Relaxed structures from a DFT study of CHCHCCHCH adsorbed on Co/Si-terminated CoSi2(110)

They can include metastable forms and reference structures, such as a clean host or a free molecule. Learned potentials proposed many of the starting structures, and made any amorphous part.

A slab (C5Co30H4Si60), relaxed in rev-vdW-DF2 with the first 54 atoms held:
99
Lattice="11.3475 0 0 -3.7825 10.6985 0 0 0 22.5" pbc="T T F"
Co 0 0 6
Si 6.935 0.446 6
Si 9.456 1.337 6
Co 5.043 1.783 6
Si 0.63 2.229 6
Si 3.152 3.12 6
Co -1.261 3.566 6
Si 5.674 4.012 6
Si 8.195 4.904 6
Co 3.783 5.349 6
Si -0.63 5.795 6
Si 1.891 6.687 6
Co -2.522 7.132 6
Si 4.413 7.578 6
Si 6.935 8.47 6
Co 2.522 8.915 6
Si -1.891 9.361 6
Si 0.63 10.253 6
Si 1.261 0.446 7.891
Co 8.195 0.892 7.891
Si 3.783 1.337 7.891
Si 6.304 2.229 7.891
Co 1.891 2.675 7.891
Si 8.826 3.12 7.891
Si 0 4.012 7.891
Co 6.935 4.458 7.891
Si 2.522 4.904 7.891
Si 5.043 5.795 7.891
Co 0.63 6.241 7.891
Si 7.565 6.687 7.891
Si -1.261 7.578 7.891
Co 5.674 8.024 7.891
Si 1.261 8.47 7.891
Si 3.782 9.361 7.891
Co -0.63 9.807 7.891
Si 6.304 10.253 7.891
Co 0 0 9.783
Si 6.935 0.446 9.783
Si 9.456 1.337 9.783
Co 5.043 1.783 9.783
Si 0.63 2.229 9.783
Si 3.152 3.12 9.783
Co -1.261 3.566 9.783
Si 5.674 4.012 9.783
Si 8.195 4.904 9.783
Co 3.783 5.349 9.783
Si -0.63 5.795 9.783
Si 1.891 6.687 9.783
Co -2.522 7.132 9.783
Si 4.413 7.578 9.783
Si 6.935 8.47 9.783
Co 2.522 8.915 9.783
Si -1.891 9.361 9.783
Si 0.63 10.253 9.783
Co 8.191 0.881 11.598
Co 1.901 2.647 11.625
Si 2.517 4.853 11.627
Si 5.087 5.771 11.623
Co -0.641 9.794 11.608
Si 1.235 0.442 11.69
Si 3.808 1.345 11.688
Si 6.303 2.237 11.674
Si 8.843 3.099 11.684
Si 0.017 3.983 11.657
Co 6.98 4.472 11.664
Si 7.585 6.72 11.713
Si -1.268 7.582 11.694
Si 1.275 8.514 11.723
Si 3.719 9.379 11.743
Si 6.305 10.283 11.696
Co 0.637 6.249 11.757
Co 5.622 8.031 11.762
Co 3.809 5.337 13.436
Si 7.025 0.591 13.532
Si 0.666 2.269 13.528
Si 3.176 3.124 13.516
Co 10.094 3.522 13.52
Si 5.653 3.997 13.51
Si 8.255 4.945 13.515
Si 1.988 6.678 13.503
Si 7.01 8.525 13.469
Si 0.447 10.352 13.542
Co -0.011 0.046 13.581
Si 9.397 1.314 13.575
Co 5.073 1.771 13.579
Si -0.646 5.705 13.569
Co -2.475 7.264 13.619
Si 4.361 7.545 13.608
Si -1.871 9.511 13.555
Co 2.39 9.159 13.721
C 1.53 7.689 15.02
C -0.826 6.829 15.068
C 3.852 8.588 15.08
C 0.202 7.625 15.563
H 4.551 9.284 15.554
C 2.569 8.446 15.663
H -1.657 6.658 15.771
H 0.027 8.176 16.499
H 2.318 9.014 16.569

A slab (C5Co30H4Si60), relaxed in rev-vdW-DF2 with the first 54 atoms held:
99
Lattice="11.3475 0 0 -3.7825 10.6985 0 0 0 22.5" pbc="T T F"
Co 0 0 6
Si 6.935 0.446 6
Si 9.456 1.337 6
Co 5.043 1.783 6
Si 0.63 2.229 6
Si 3.152 3.12 6
Co -1.261 3.566 6
Si 5.674 4.012 6
Si 8.195 4.904 6
Co 3.783 5.349 6
Si -0.63 5.795 6
Si 1.891 6.687 6
Co -2.522 7.132 6
Si 4.413 7.578 6
Si 6.935 8.47 6
Co 2.522 8.915 6
Si -1.891 9.361 6
Si 0.63 10.253 6
Si 1.261 0.446 7.891
Co 8.195 0.892 7.891
Si 3.783 1.337 7.891
Si 6.304 2.229 7.891
Co 1.891 2.675 7.891
Si 8.826 3.12 7.891
Si 0 4.012 7.891
Co 6.935 4.458 7.891
Si 2.522 4.904 7.891
Si 5.043 5.795 7.891
Co 0.63 6.241 7.891
Si 7.565 6.687 7.891
Si -1.261 7.578 7.891
Co 5.674 8.024 7.891
Si 1.261 8.47 7.891
Si 3.782 9.361 7.891
Co -0.63 9.807 7.891
Si 6.304 10.253 7.891
Co 0 0 9.783
Si 6.935 0.446 9.783
Si 9.456 1.337 9.783
Co 5.043 1.783 9.783
Si 0.63 2.229 9.783
Si 3.152 3.12 9.783
Co -1.261 3.566 9.783
Si 5.674 4.012 9.783
Si 8.195 4.904 9.783
Co 3.783 5.349 9.783
Si -0.63 5.795 9.783
Si 1.891 6.687 9.783
Co -2.522 7.132 9.783
Si 4.413 7.578 9.783
Si 6.935 8.47 9.783
Co 2.522 8.915 9.783
Si -1.891 9.361 9.783
Si 0.63 10.253 9.783
Si 1.328 0.479 11.592
Si 3.738 1.377 11.614
Si 6.29 2.27 11.643
Co 1.878 2.722 11.601
Co 0.598 6.183 11.604
Co 5.708 8.041 11.647
Si 8.809 3.082 11.665
Si -0.05 3.962 11.718
Co 6.946 4.465 11.669
Si 2.54 4.94 11.683
Si 5.05 5.829 11.697
Si 7.569 6.686 11.707
Si -1.252 7.558 11.685
Si 1.263 8.414 11.709
Si 3.741 9.293 11.73
Co -0.588 9.798 11.723
Si 6.337 10.268 11.697
Co 8.152 0.843 11.766
Si 6.693 0.473 13.444
Co 4.928 1.84 13.443
Co 0.181 0.249 13.457
Si 5.574 4.059 13.509
Co -2.491 7.096 13.526
Si 7.028 8.611 13.538
Si -1.959 9.369 13.529
Si 3.122 3.246 13.564
Co 10.076 3.252 13.568
Si 8.306 4.82 13.55
Co 3.75 5.483 13.565
Si -0.626 5.664 13.576
Si 1.713 6.537 13.56
Si 4.521 7.658 13.591
Si 0.875 2.386 13.675
Co 2.478 8.704 13.662
Si 0.553 10.327 13.673
Si 9.352 0.868 13.752
C 5.609 8.709 14.826
C 3.452 10.104 14.862
C 4.962 10.111 15.038
C 1.15 9.278 15.119
H 0.465 8.602 15.639
C 2.481 9.401 15.624
H 5.829 8.194 15.775
H 5.223 10.48 16.047
H 2.783 8.818 16.504
